Relaxed point defects in K4PdPtAs4 (C2/m)

Each is one defect in a periodic cell, named by the atoms that it adds and removes. Nearby atoms may have rearranged, and its site needn't be the most stable one. Unless it was free, the lattice is the bulk crystal's, which may come from another functional.

One Pd vacancy (As20K20Pd4Pt5, charge -2), relaxed in r2SCAN+rVV10:
49
Lattice="7.1686 3.196 -6.0101 7.1471 -9.5881 -0.0248 -7.1256 -9.5881 -5.9605" pbc="T T T"
K 2.799 -6.391 -10.65
K 8.283 -12.857 -10.544
K 2.96 -12.762 -10.472
As 5.561 -10.753 -10.48
K 1.131 -9.514 -10.515
As 5.468 -14.724 -10.387
Pt 7.178 -9.539 -9.002
Pt 0.045 -6.388 -9.034
As 1.745 -17.973 -7.583
K -1.274 -9.534 -7.559
K 4.228 -15.978 -7.546
K 5.972 -12.834 -7.54
As 1.62 -11.535 -7.493
As 8.76 -10.796 -7.517
K 4.257 -9.585 -7.479
As 8.81 -8.368 -7.498
As 1.622 -7.618 -7.525
K 5.999 -6.4 -7.508
As 1.645 -5.183 -7.514
As 8.824 -4.46 -7.529
K 4.253 -3.181 -7.513
As 1.625 -13.967 -7.44
Pd 0.003 -12.729 -5.98
Pd 7.159 -9.582 -6.003
Pd 0.035 -6.397 -5.992
Pd 7.191 -3.257 -6.016
As 5.572 -2.017 -4.553
K 2.941 -12.801 -4.482
As -1.631 -11.523 -4.468
As 5.551 -10.798 -4.481
K 1.191 -9.582 -4.488
As 5.572 -8.362 -4.468
As -1.616 -7.613 -4.498
K 2.937 -6.399 -4.515
As -1.566 -5.184 -4.478
As 5.574 -4.448 -4.502
K 1.222 -3.148 -4.455
K 2.97 -0.002 -4.453
K 8.467 -6.448 -4.438
As 5.454 1.992 -4.415
Pt 7.152 -9.593 -2.963
Pt 0.016 -6.442 -2.994
Pt 7.161 -3.2 -3.017
As 1.732 -1.257 -1.611
K 6.066 -6.469 -1.479
As 1.633 -5.23 -1.514
K 4.234 -3.222 -1.523
K -1.086 -3.123 -1.45
K 4.396 -9.59 -1.348

One Pd vacancy (As20K20Pd4Pt5, charge -1, atomic moments summing to 0.5 μB), relaxed in r2SCAN+rVV10:
49
Lattice="7.1686 3.196 -6.0101 7.1471 -9.5881 -0.0248 -7.1256 -9.5881 -5.9605" pbc="T T T"
K 2.816 -6.386 -10.593
As 5.577 -14.751 -10.478
K 2.982 -12.793 -10.468
K 8.338 -12.788 -10.518
As 5.566 -10.748 -10.485
K 1.175 -9.57 -10.487
Pt 7.181 -9.527 -9.004
Pt 0.044 -6.4 -9.011
K 4.237 -15.975 -7.561
As 1.676 -17.993 -7.505
K 5.995 -12.819 -7.545
As 1.623 -11.543 -7.492
As 8.767 -10.799 -7.525
K -1.229 -9.55 -7.549
K 4.256 -9.575 -7.492
As 8.82 -8.378 -7.496
As 1.614 -7.625 -7.495
K 6.002 -6.4 -7.519
As 1.649 -5.201 -7.495
As 8.818 -4.46 -7.518
K 4.25 -3.203 -7.508
As 1.624 -13.963 -7.443
Pd 0.002 -12.724 -5.979
Pd 7.174 -9.588 -6.012
Pd 0.021 -6.393 -5.983
Pd 7.193 -3.257 -6.016
As 5.572 -2.02 -4.551
K 2.945 -12.78 -4.486
As -1.623 -11.523 -4.477
As 5.546 -10.781 -4.501
K 1.191 -9.581 -4.476
As 5.581 -8.358 -4.501
As -1.625 -7.604 -4.499
K 2.94 -6.408 -4.504
As -1.571 -5.183 -4.47
As 5.571 -4.439 -4.503
K 1.201 -3.161 -4.452
As 5.52 2.011 -4.491
K 8.423 -6.432 -4.447
K 2.959 -0.006 -4.437
Pt 7.151 -9.582 -2.985
Pt 0.014 -6.455 -2.991
Pt 7.161 -3.198 -3.017
K 6.022 -6.412 -1.509
As 1.629 -5.234 -1.51
K -1.142 -3.192 -1.478
K 4.213 -3.19 -1.528
As 1.62 -1.231 -1.519
K 4.379 -9.595 -1.405

One As vacancy (As19K20Pd5Pt5, charge -1), relaxed in r2SCAN+rVV10:
49
Lattice="7.1686 3.196 -6.0101 7.1471 -9.5881 -0.0248 -7.1256 -9.5881 -5.9605" pbc="T T T"
As 5.576 -14.731 -10.483
K 2.939 -12.803 -10.463
K 1.205 -9.587 -10.47
K 2.953 -6.346 -10.512
K 8.396 -12.742 -10.446
As 5.579 -10.803 -10.419
Pt 0.05 -6.354 -8.987
Pt 7.143 -9.455 -8.943
As 8.713 -10.827 -7.564
K 6.032 -6.373 -7.589
K 4.262 -15.954 -7.512
As 1.631 -13.981 -7.456
As 1.584 -11.561 -7.468
K -1.151 -9.554 -7.486
As 1.656 -7.6 -7.497
As 1.639 -5.163 -7.463
As 8.821 -4.393 -7.513
K 4.228 -3.176 -7.52
K 5.976 -12.769 -7.392
K 4.265 -9.612 -7.415
As 8.828 -8.365 -7.441
Pd 0.021 -19.027 -6.037
Pd 0.028 -6.403 -5.982
Pd 7.17 -3.222 -6.018
Pd 0.008 -12.801 -5.943
Pd 7.188 -9.548 -5.912
As 5.615 2.022 -4.568
As -1.641 -11.572 -4.488
As 5.526 -10.749 -4.53
As -1.525 -7.697 -4.485
K 2.977 -6.516 -4.504
K 8.258 -6.5 -4.515
As -1.638 -5.237 -4.491
As 5.578 -4.481 -4.515
K 1.116 -3.16 -4.495
As 5.529 -2.054 -4.524
K 2.988 0.005 -4.531
K 2.99 -12.725 -4.433
K 1.197 -9.668 -4.446
Pt 7.2 -9.671 -3.147
Pt 0.022 -6.377 -3.003
Pt 7.138 -3.218 -3.007
K 4.282 -9.592 -1.605
As 8.827 -8.385 -1.649
K -1.233 -3.19 -1.644
K 6.021 -6.376 -1.461
As 1.59 -5.15 -1.502
K 4.196 -3.165 -1.503
As 1.521 -1.23 -1.442

One As vacancy (As19K20Pd5Pt5, charge -3), relaxed in r2SCAN+rVV10:
49
Lattice="7.1686 3.196 -6.0101 7.1471 -9.5881 -0.0248 -7.1256 -9.5881 -5.9605" pbc="T T T"
Pd 0.092 -6.405 -11.943
As 5.655 -14.745 -10.462
K 2.953 -12.857 -10.478
As 5.608 -10.814 -10.522
K 1.204 -9.585 -10.474
K 2.976 -6.401 -10.516
Pt 0.06 -12.76 -8.978
Pt 7.258 -9.594 -9.036
Pt 0.103 -6.377 -8.944
K 6.037 -12.763 -7.569
As 8.834 -10.878 -7.55
K 4.243 -9.61 -7.631
K 5.974 -6.446 -7.574
As 1.663 -17.913 -7.451
K 4.246 -15.972 -7.512
As 1.628 -14.081 -7.529
As 1.624 -11.503 -7.492
K -1.193 -9.587 -7.497
As 8.79 -8.287 -7.53
As 1.641 -7.693 -7.472
As 1.676 -5.128 -7.452
As 8.753 -4.468 -7.487
K 4.258 -3.19 -7.498
K 5.928 0.058 -7.493
Pd 7.108 -9.624 -6.111
Pd 0.101 -12.822 -6
Pd 0.093 -6.401 -5.974
Pd 7.186 -3.18 -6.01
K 1.3 -15.905 -4.485
As -1.535 -11.58 -4.523
K 1.217 -9.586 -4.474
As 5.292 -9.507 -4.51
As -1.569 -7.59 -4.485
K 3.081 -6.607 -4.486
K 8.047 -6.589 -4.501
As -1.564 -5.166 -4.504
As 5.547 -4.404 -4.503
K 1.025 -3.081 -4.482
As 5.544 -1.979 -4.512
K 2.826 0.004 -4.487
As 5.567 1.999 -4.461
K 3.125 -12.5 -4.438
Pt 0.059 -6.398 -2.995
Pt 7.061 -9.549 -2.925
K 5.966 -6.444 -1.482
As 1.589 -5.108 -1.504
K 4.215 -3.193 -1.524
As 1.591 -1.305 -1.497
K 4.184 -9.584 -1.375

One interstitial K atom (As20K21Pd5Pt5, charge +1), relaxed in r2SCAN+rVV10:
51
Lattice="7.1686 3.196 -6.0101 7.1471 -9.5881 -0.0248 -7.1256 -9.5881 -5.9605" pbc="T T T"
As 5.559 -14.797 -10.467
K 8.406 -12.854 -10.476
K 2.975 -12.709 -10.533
As 5.661 -10.868 -10.481
K 1.154 -9.61 -10.451
K 2.986 -6.472 -10.508
Pt 0.025 -6.442 -8.978
Pt 7.237 -9.692 -8.935
K 5.848 -12.904 -7.635
K 4.247 -9.595 -7.62
K 6.139 -6.436 -7.555
As 8.768 -4.334 -7.562
K 4.315 -3.295 -7.638
As 1.632 -18.121 -7.466
K 4.245 -16.142 -7.494
As 1.731 -14.036 -7.478
As 1.682 -11.628 -7.486
K -1.063 -9.649 -7.494
As 1.637 -7.639 -7.496
As 1.651 -5.221 -7.522
As 8.845 -8.583 -7.374
As 8.681 -11.008 -7.348
K 5.733 -0.075 -7.218
Pd 0.11 -12.855 -5.964
Pd 7.06 -9.599 -5.955
Pd 0.043 -6.405 -6.002
Pd 7.179 -3.164 -6.043
Pd 7.109 3.122 -5.989
K 2.631 -3.737 -4.67
As -1.769 -5.387 -4.566
As -1.489 -11.647 -4.461
As 5.014 -10.203 -4.468
K 1.266 -9.798 -4.458
As 5.881 -7.97 -4.539
As -1.439 -7.762 -4.497
K 2.939 -6.876 -4.515
K 8.657 -6.289 -4.477
As 5.687 -4.496 -4.539
As 5.566 -2.05 -4.45
As 5.487 1.961 -4.459
K 2.944 -12.822 -4.426
K 2.864 -0.058 -4.374
K -0.064 -2.863 -4.269
Pt 0.016 -6.268 -3.059
Pt 6.999 -9.462 -2.966
Pt 7.222 -3.304 -3.009
As 1.59 -5.101 -1.559
K 6.052 -6.382 -1.486
As 1.408 -1.368 -1.538
K 4.138 -9.556 -1.368
K 4.281 -3.166 -1.409

One interstitial Pd atom (As20K20Pd6Pt5, charge -2), loosely relaxed in r2SCAN+rVV10:
51
Lattice="7.1686 3.196 -6.0101 7.1471 -9.5881 -0.0248 -7.1256 -9.5881 -5.9605" pbc="T T T"
K 8.065 -12.768 -10.508
K 2.928 -6.219 -10.506
As 5.42 -14.827 -10.428
As 5.336 -10.72 -10.399
K 1.428 -9.505 -10.447
K 2.797 -12.813 -10.281
Pt 7.057 -9.591 -8.973
Pt -0.043 -6.474 -8.993
As 8.824 -8.488 -7.583
As 1.282 -14.2 -7.501
K 5.899 -12.833 -7.495
As 8.642 -10.896 -7.539
K -1.015 -9.599 -7.531
As 1.67 -7.565 -7.52
As 1.565 -5.145 -7.547
As 8.858 -4.388 -7.537
K 4.271 -3.159 -7.544
K 4.154 -16.073 -7.428
As 1.598 -11.707 -7.369
K 6.136 -6.388 -7.399
K 4.227 -9.611 -7.284
Pd 14.159 -6.312 -6.066
Pd 7.211 -3.127 -6.056
Pd 7.165 -9.543 -5.971
Pd 0.032 -6.378 -5.997
Pd -0.152 -12.848 -5.942
K 9.296 -6.576 -4.977
As 5.72 -11.146 -4.616
As 5.633 -4.385 -4.596
As 5.742 -1.663 -4.632
K 2.929 -12.883 -4.521
K 1.197 -9.668 -4.476
As -1.468 -7.693 -4.453
K 3.066 -6.44 -4.531
As -1.547 -5.161 -4.5
K 1.321 -3.312 -4.512
K 2.919 -0.178 -4.486
As 5.553 1.846 -4.536
As -1.661 -11.475 -4.431
As 5.917 -8.056 -4.357
Pd 6.969 -6.057 -3.327
Pt 7.147 -9.821 -3.075
Pt 0.083 -6.334 -3.014
Pt 7.023 -3.118 -3.038
K 4.274 -9.707 -1.866
As 8.358 -8.108 -1.652
K -1.021 -3.204 -1.56
K 4.213 -3.022 -1.602
As 1.74 -5.158 -1.513
As 1.656 -1.01 -1.418
K 5.145 -6.411 -1.054

One interstitial Pd atom (As20K20Pd6Pt5, charge -4), relaxed in r2SCAN+rVV10:
51
Lattice="7.1686 3.196 -6.0101 7.1471 -9.5881 -0.0248 -7.1256 -9.5881 -5.9605" pbc="T T T"
K 2.888 -6.256 -10.628
As 5.437 -14.816 -10.467
K 8.058 -12.78 -10.546
K 1.347 -9.555 -10.452
As 5.37 -10.711 -10.381
K 2.835 -12.784 -10.183
Pt 7.113 -9.566 -8.975
Pt -0.045 -6.473 -9.016
As 8.702 -10.916 -7.554
K -1.095 -9.57 -7.583
As 8.883 -8.48 -7.591
As 1.524 -5.105 -7.562
As 8.865 -4.434 -7.608
K 4.131 -16.039 -7.465
K 5.919 -12.791 -7.492
As 1.645 -7.568 -7.526
K 6.193 -6.419 -7.455
K 4.294 -3.245 -7.476
As 1.292 -14.231 -7.419
As 1.524 -11.486 -7.366
K 4.224 -9.571 -7.304
Pd 7.298 -3.166 -6.054
Pd 7.229 -9.541 -5.978
Pd 0.014 -6.385 -6.002
Pd -0.126 -12.797 -5.939
K 9.224 -6.505 -5.02
K 2.929 -12.856 -4.591
As 5.7 -11.058 -4.615
As 5.818 -4.581 -4.6
As 5.714 -1.789 -4.626
As 5.539 1.853 -4.567
K 1.195 -9.634 -4.511
K 3.052 -6.4 -4.546
As -1.575 -5.159 -4.499
K 1.245 -3.26 -4.45
As -1.642 -11.458 -4.414
As 5.951 -8.035 -4.386
As -1.477 -7.686 -4.437
K 2.929 -0.158 -4.358
Pd 7.105 -6.124 -3.067
Pt 7.187 -9.781 -3.046
Pt 0.095 -6.287 -3.015
Pt 7.095 -3.165 -3.005
K 4.305 -9.659 -1.874
As 8.316 -7.985 -1.677
K 4.234 -3.042 -1.64
As 1.71 -5.067 -1.519
K -1.193 -3.251 -1.545
As 1.497 -1.422 -1.419
K 5.05 -6.377 -1.016
Pd 7.035 -9.541 -0.108

One interstitial Pd atom (As20K20Pd6Pt5, charge -3, atomic moments summing to 0.5 μB), relaxed in r2SCAN+rVV10:
51
Lattice="7.1686 3.196 -6.0101 7.1471 -9.5881 -0.0248 -7.1256 -9.5881 -5.9605" pbc="T T T"
K 2.9 -6.255 -10.584
As 5.43 -14.807 -10.461
K 8.076 -12.773 -10.546
K 1.319 -9.534 -10.461
As 5.373 -10.719 -10.377
K 2.82 -12.778 -10.243
Pt 7.099 -9.565 -8.965
Pt -0.051 -6.46 -9.015
K -1.064 -9.58 -7.567
As 8.878 -8.49 -7.578
As 1.535 -5.126 -7.558
As 8.872 -4.399 -7.587
K 4.133 -16.064 -7.464
K 5.905 -12.817 -7.499
As 8.675 -10.906 -7.536
As 1.65 -7.562 -7.535
K 4.28 -3.237 -7.494
As 1.356 -14.163 -7.422
As 1.554 -11.58 -7.368
K 6.183 -6.412 -7.444
K 4.228 -9.578 -7.306
Pd 7.256 -3.176 -6.052
Pd 7.206 -9.526 -5.965
Pd 0.012 -6.388 -6.005
Pd -0.127 -12.807 -5.926
K 9.268 -6.514 -5.036
As 5.683 -11.077 -4.633
K 3.048 -6.412 -4.552
As 5.776 -4.551 -4.582
As 5.69 -1.802 -4.618
As 5.525 1.877 -4.566
K 2.937 -12.864 -4.544
K 1.21 -9.653 -4.496
As -1.578 -5.176 -4.503
K 1.244 -3.269 -4.462
As -1.647 -11.465 -4.417
As -1.474 -7.701 -4.449
K 2.927 -0.154 -4.405
As 5.975 -8.015 -4.346
Pt 7.164 -9.819 -3.062
Pd 7.144 -6.108 -3.11
Pt 0.078 -6.309 -3.016
Pt 7.06 -3.172 -3.007
K 4.295 -9.661 -1.88
As 8.321 -8.036 -1.698
K -1.164 -3.24 -1.551
K 4.221 -3.032 -1.601
As 1.704 -5.105 -1.514
As 1.539 -1.271 -1.415
K 5.095 -6.37 -1.052
Pd 7.013 -9.512 -0.099

One interstitial Pt atom (As20K20Pd5Pt6, charge -2), relaxed in r2SCAN+rVV10:
51
Lattice="7.1686 3.196 -6.0101 7.1471 -9.5881 -0.0248 -7.1256 -9.5881 -5.9605" pbc="T T T"
K 2.978 -12.523 -10.561
K 2.925 -6.291 -10.557
As 5.564 -14.657 -10.541
As 5.695 -10.796 -10.482
K 1.291 -9.462 -10.443
Pt 0.01 -6.326 -9
Pt 7.073 -9.312 -8.938
K 5.466 -6.122 -7.972
As 1.533 -11.484 -7.566
As 1.722 -5.123 -7.562
As 1.66 -13.904 -7.463
K 6.087 -12.744 -7.522
As 8.755 -10.595 -7.541
K -1.223 -9.562 -7.549
As 1.606 -7.556 -7.519
As 8.71 -4.412 -7.536
K 4.273 -15.921 -7.441
K 4.232 -9.577 -7.412
K 4.236 -2.961 -7.398
K 6.129 -0.062 -7.374
As 8.185 -8.092 -7.095
Pd 7.146 -3.142 -6.051
Pd -0.023 -12.695 -6.031
Pd 14.26 -6.42 -6.024
Pd 0.071 -6.228 -6.021
Pd 6.988 -9.857 -5.859
Pt 6.591 -6.999 -5.331
As 5.858 -4.771 -4.702
As -1.725 -11.573 -4.554
As -1.554 -7.549 -4.628
K 1.197 -15.957 -4.505
K 2.824 -12.791 -4.468
K 1.11 -9.567 -4.466
K 3.051 -6.451 -4.542
As -1.571 -5.06 -4.504
K 1.377 -3.264 -4.501
As 5.723 -1.721 -4.476
K 2.885 -0.036 -4.49
As 5.504 2.01 -4.452
As 5.643 -11.381 -4.312
As 5.371 -8.8 -4.308
K 9.239 -6.092 -4.286
Pt 7.166 -3.31 -3.136
Pt -0.015 -6.355 -3.04
Pt 7.1 -9.89 -2.916
K 6.08 -6.48 -1.742
K 4.315 -3.254 -1.712
As 8.712 -8.433 -1.561
As 1.679 -5.18 -1.586
K 4.076 -9.839 -1.465
As 1.689 -1.26 -1.399

One interstitial Pt atom (As20K20Pd5Pt6, charge -4), relaxed in r2SCAN+rVV10:
51
Lattice="7.1686 3.196 -6.0101 7.1471 -9.5881 -0.0248 -7.1256 -9.5881 -5.9605" pbc="T T T"
K 2.881 -6.253 -10.658
K 8.064 -12.779 -10.558
As 5.452 -14.807 -10.461
As 5.364 -10.711 -10.368
K 1.362 -9.55 -10.447
K 2.819 -12.796 -10.181
Pt 7.108 -9.566 -8.965
Pt -0.035 -6.48 -9.017
As 8.702 -10.916 -7.55
K -1.086 -9.566 -7.586
As 8.884 -8.488 -7.587
As 1.541 -5.118 -7.564
As 8.854 -4.433 -7.61
K 4.124 -16.038 -7.472
K 5.938 -12.81 -7.495
As 1.658 -7.569 -7.522
K 4.299 -3.246 -7.475
As 1.271 -14.209 -7.428
As 1.519 -11.492 -7.355
K 6.197 -6.429 -7.431
K 4.228 -9.582 -7.29
Pd 7.292 -3.149 -6.059
Pd 7.238 -9.534 -5.961
Pd 0.018 -6.383 -6.005
Pd -0.143 -12.796 -5.932
K 9.283 -6.519 -5.051
K 2.925 -12.863 -4.592
As 5.711 -11.097 -4.628
As 5.826 -4.571 -4.606
As 5.723 -1.734 -4.641
As 5.546 1.858 -4.57
K 1.176 -9.64 -4.498
K 3.065 -6.415 -4.529
As -1.578 -5.16 -4.509
K 1.261 -3.268 -4.451
As -1.658 -11.462 -4.397
As -1.479 -7.683 -4.442
As 5.992 -8.034 -4.33
K 2.927 -0.153 -4.331
Pt 7.096 -6.09 -3.091
Pt 7.186 -9.82 -3.042
Pt 0.092 -6.278 -3.019
Pt 7.067 -3.129 -3.017
K 4.301 -9.662 -1.891
As 8.283 -7.966 -1.737
K 4.231 -3.044 -1.634
As 1.706 -5.055 -1.522
K -1.214 -3.259 -1.548
As 1.483 -1.464 -1.408
K 5.012 -6.378 -0.994
Pd 7.025 -9.53 -0.127

One interstitial Pt atom (As20K20Pd5Pt6, charge -3, atomic moments summing to 0.6 μB), relaxed in r2SCAN+rVV10:
51
Lattice="7.1686 3.196 -6.0101 7.1471 -9.5881 -0.0248 -7.1256 -9.5881 -5.9605" pbc="T T T"
K 2.891 -6.239 -10.617
As 5.443 -14.808 -10.456
K 8.065 -12.775 -10.547
As 5.361 -10.712 -10.37
K 1.37 -9.539 -10.445
K 2.809 -12.796 -10.204
Pt 7.09 -9.578 -8.954
Pt -0.038 -6.487 -9.024
K -1.052 -9.58 -7.582
As 8.875 -8.491 -7.579
As 1.536 -5.122 -7.567
As 8.869 -4.387 -7.585
K 4.128 -16.062 -7.477
K 5.916 -12.822 -7.5
As 8.679 -10.903 -7.531
As 1.668 -7.556 -7.533
K 4.284 -3.232 -7.48
As 1.308 -14.189 -7.423
As 1.544 -11.566 -7.356
K 6.192 -6.415 -7.438
K 4.228 -9.587 -7.288
Pd 7.255 -3.143 -6.053
Pd 0.016 -6.387 -6.013
Pd -0.142 -12.809 -5.923
Pd 7.215 -9.516 -5.947
K 9.315 -6.52 -5.06
K 2.929 -12.872 -4.559
As 5.701 -11.113 -4.636
As 5.795 -4.555 -4.604
As 5.726 -1.73 -4.614
As 5.544 1.869 -4.58
K 1.18 -9.65 -4.501
As -1.48 -7.69 -4.453
K 3.057 -6.413 -4.544
As -1.582 -5.182 -4.512
K 1.26 -3.284 -4.467
As -1.664 -11.471 -4.401
K 2.93 -0.151 -4.371
As 6.006 -8.012 -4.301
Pt 7.172 -9.852 -3.057
Pt 7.116 -6.091 -3.134
Pt 0.077 -6.306 -3.019
Pt 7.038 -3.181 -3.013
K 4.293 -9.668 -1.904
As 8.277 -7.992 -1.74
K 4.221 -3.024 -1.614
As 1.71 -5.096 -1.522
K -1.176 -3.248 -1.545
As 1.525 -1.316 -1.406
K 5.048 -6.37 -1.012
Pd 7.006 -9.496 -0.124

One interstitial As atom (As21K20Pd5Pt5, charge +1), relaxed in r2SCAN+rVV10:
51
Lattice="7.1686 3.196 -6.0101 7.1471 -9.5881 -0.0248 -7.1256 -9.5881 -5.9605" pbc="T T T"
Pd 7.14 -15.94 -11.919
K 8.324 -12.771 -10.46
As 5.548 -14.687 -10.425
K 2.892 -12.76 -10.429
As 5.579 -10.793 -10.366
K 1.302 -9.31 -10.379
K 2.96 -6.294 -10.398
Pt 7.261 -9.651 -8.947
Pt -0.028 -6.383 -8.916
As 1.406 -13.981 -7.575
As 1.405 -11.567 -7.577
K 6.176 -6.482 -7.577
As 8.915 -4.397 -7.605
K 6.073 -12.77 -7.469
As 8.852 -10.852 -7.451
K -1.28 -9.499 -7.469
As 8.904 -8.443 -7.487
As 1.626 -5.179 -7.46
K 4.302 -3.263 -7.498
As 1.585 -17.919 -7.396
K 4.193 -15.885 -7.441
K 4.234 -9.631 -7.434
As 1.607 -7.6 -7.45
K -3.1 -12.7 -6.908
Pd 7.265 -3.259 -6.086
Pd 7.237 -9.591 -5.985
Pd -0.055 -12.778 -5.95
Pd 0.02 -6.38 -5.946
As 5.959 -1.621 -4.77
As 6.099 -4.916 -4.688
K 2.937 -12.774 -4.511
As 5.607 -10.828 -4.511
K 1.257 -9.574 -4.495
As 5.575 -8.398 -4.536
As -1.551 -7.647 -4.463
K 8.746 -6.672 -4.489
K 3.009 -6.362 -4.548
As -1.641 -5.227 -4.453
As 5.441 2.065 -4.453
K 1.069 -3.24 -4.424
K 2.994 -0.206 -4.413
As -1.535 -11.555 -4.333
As 4.437 -3.323 -4.028
Pt 7.162 -9.5 -2.994
Pt 0.037 -6.385 -2.995
Pt 6.786 -3.193 -2.979
As 1.692 -5.182 -1.563
K -1.175 -3.125 -1.593
K 4.275 -9.617 -1.525
K 5.808 -6.436 -1.542
As 1.563 -1.158 -1.437

One interstitial As atom (As21K20Pd5Pt5, charge -1), relaxed in r2SCAN+rVV10:
51
Lattice="7.1686 3.196 -6.0101 7.1471 -9.5881 -0.0248 -7.1256 -9.5881 -5.9605" pbc="T T T"
As 5.521 -14.771 -10.483
K 2.949 -12.778 -10.519
K 8.252 -12.768 -10.516
As 5.544 -10.743 -10.511
K 1.31 -9.506 -10.493
K 2.913 -6.365 -10.5
Pt 7.159 -9.527 -9.028
Pt -0.051 -6.559 -9.029
K 4.18 -3.273 -7.682
As 1.481 -5.177 -7.589
As 8.839 -4.372 -7.583
As 1.605 -18.026 -7.46
K 4.225 -16.067 -7.519
As 1.678 -14.01 -7.457
K 5.833 -12.787 -7.55
As 1.714 -11.592 -7.469
As 8.683 -10.834 -7.537
K -1.104 -9.623 -7.534
K 4.26 -9.522 -7.523
As 8.815 -8.419 -7.517
As 1.632 -7.59 -7.509
K 6.091 -6.379 -7.507
K 5.879 -0.04 -7.507
Pd 0.027 -12.771 -6.01
Pd 7.133 -9.557 -6.022
Pd -0.024 -6.427 -6.027
Pd 14.232 -6.438 -6.045
Pd 7.18 -3.253 -6.015
As 3.901 -3.274 -4.555
As 5.409 1.952 -4.567
K 2.93 -12.804 -4.493
As -1.585 -11.507 -4.536
As 5.475 -10.771 -4.537
K 1.293 -9.585 -4.495
As 5.519 -8.336 -4.533
As -1.549 -7.728 -4.513
K 8.567 -6.544 -4.498
K 2.928 -6.284 -4.547
As -1.708 -5.312 -4.53
As 5.907 -4.742 -4.481
K 0.808 -3.247 -4.487
As 5.864 -1.751 -4.531
K 2.914 -0.232 -4.488
Pt 7.101 -9.538 -3.037
Pt -0.027 -6.406 -3.02
Pt 7.202 -3.204 -3.045
K 5.979 -6.412 -1.551
K 4.211 -9.578 -1.546
As 1.552 -5.157 -1.536
As 1.498 -1.267 -1.518
K 4.216 -3.198 -1.44

One interstitial As atom (As21K20Pd5Pt5, charge -3), loosely relaxed in r2SCAN+rVV10:
51
Lattice="7.1686 3.196 -6.0101 7.1471 -9.5881 -0.0248 -7.1256 -9.5881 -5.9605" pbc="T T T"
As 5.499 -14.768 -10.5
K 2.951 -12.753 -10.521
K 8.205 -12.785 -10.532
As 5.552 -10.734 -10.52
K 1.314 -9.5 -10.482
K 2.906 -6.357 -10.511
Pt 0.118 -12.801 -8.982
Pt 7.166 -9.52 -9.025
Pt -0.036 -6.47 -9.019
K 4.173 -3.272 -7.7
K 5.746 -12.796 -7.553
As 8.626 -10.924 -7.566
As 1.445 -5.092 -7.567
As 8.842 -4.434 -7.591
As 1.564 -17.969 -7.481
K 4.203 -16.083 -7.503
As 1.696 -11.51 -7.465
K -1.102 -9.608 -7.536
K 4.248 -9.505 -7.525
As 8.799 -8.406 -7.493
As 1.615 -7.618 -7.525
K 6.104 -6.384 -7.498
K 5.86 -0.061 -7.495
As 1.654 -14.081 -7.441
Pd 0.048 -12.752 -6.011
Pd 7.138 -9.609 -6.026
Pd -0.007 -6.436 -6.025
Pd 14.247 -6.429 -6.047
Pd 7.237 -3.231 -6.039
As 3.919 -3.255 -4.563
K 2.91 -12.837 -4.503
As -1.569 -11.473 -4.538
As 5.459 -10.796 -4.531
K 1.311 -9.585 -4.494
As 5.556 -8.341 -4.527
As -1.533 -7.738 -4.507
K 8.573 -6.524 -4.485
K 2.952 -6.289 -4.54
As -1.676 -5.293 -4.522
As 5.94 -4.725 -4.497
K 0.817 -3.239 -4.489
As 5.905 -1.752 -4.524
K 2.914 -0.223 -4.48
As 5.441 1.934 -4.549
Pt 7.115 -9.607 -3.028
Pt 0.01 -6.417 -3.023
K 5.937 -6.413 -1.568
As 1.555 -5.09 -1.557
K 4.201 -9.609 -1.54
As 1.469 -1.344 -1.491
K 4.217 -3.182 -1.449

K in place of one Pd atom (As20K21Pd4Pt5, charge +1), relaxed in r2SCAN+rVV10:
50
Lattice="7.1686 3.196 -6.0101 7.1471 -9.5881 -0.0248 -7.1256 -9.5881 -5.9605" pbc="T T T"
K 2.874 -12.663 -10.464
As 5.483 -10.782 -10.505
K 2.996 -6.382 -10.466
K 8.212 -12.678 -10.412
K 1.155 -9.677 -10.342
As 5.201 -14.677 -10.122
Pt 7.12 -9.641 -9.031
Pt -0.246 -6.579 -8.92
As 2.24 -18.071 -7.891
As 8.749 -10.849 -7.604
As 8.77 -8.423 -7.594
As 1.51 -5.256 -7.643
As 8.843 -4.437 -7.559
As 1.555 -11.532 -7.452
K -1.458 -9.65 -7.503
K 4.221 -9.541 -7.456
As 1.469 -7.682 -7.525
K 6.097 -6.404 -7.502
K 4.224 -3.3 -7.528
As 1.583 -13.949 -7.424
K 5.911 -12.715 -7.426
K 4.174 -15.742 -7.163
Pd 7.174 -9.629 -6.062
Pd -0.051 -12.732 -5.966
Pd 0.014 -6.358 -5.959
Pd 7.219 -3.269 -6.047
K 7.142 3.119 -6.04
K 3.023 -0.223 -4.867
K 2.955 -6.463 -4.555
As 5.616 -4.469 -4.56
K 1.303 -3.275 -4.588
As 5.589 -2.051 -4.589
K 2.957 -12.702 -4.494
K 1.065 -9.595 -4.523
As 5.701 -8.328 -4.493
K 8.617 -6.351 -4.531
As -1.672 -11.566 -4.45
As 5.692 -10.756 -4.38
As -1.592 -7.565 -4.439
As -1.556 -5.139 -4.415
As 4.902 2.119 -4.105
Pt 7.439 -9.414 -3.11
Pt 0.058 -6.375 -2.986
Pt 7.148 -3.208 -3.026
As 2.04 -1.281 -1.915
K 6.053 -6.347 -1.655
K 4.18 -9.605 -1.581
K -1.038 -3.343 -1.617
As 1.686 -5.221 -1.505
K 4.3 -3.364 -1.543
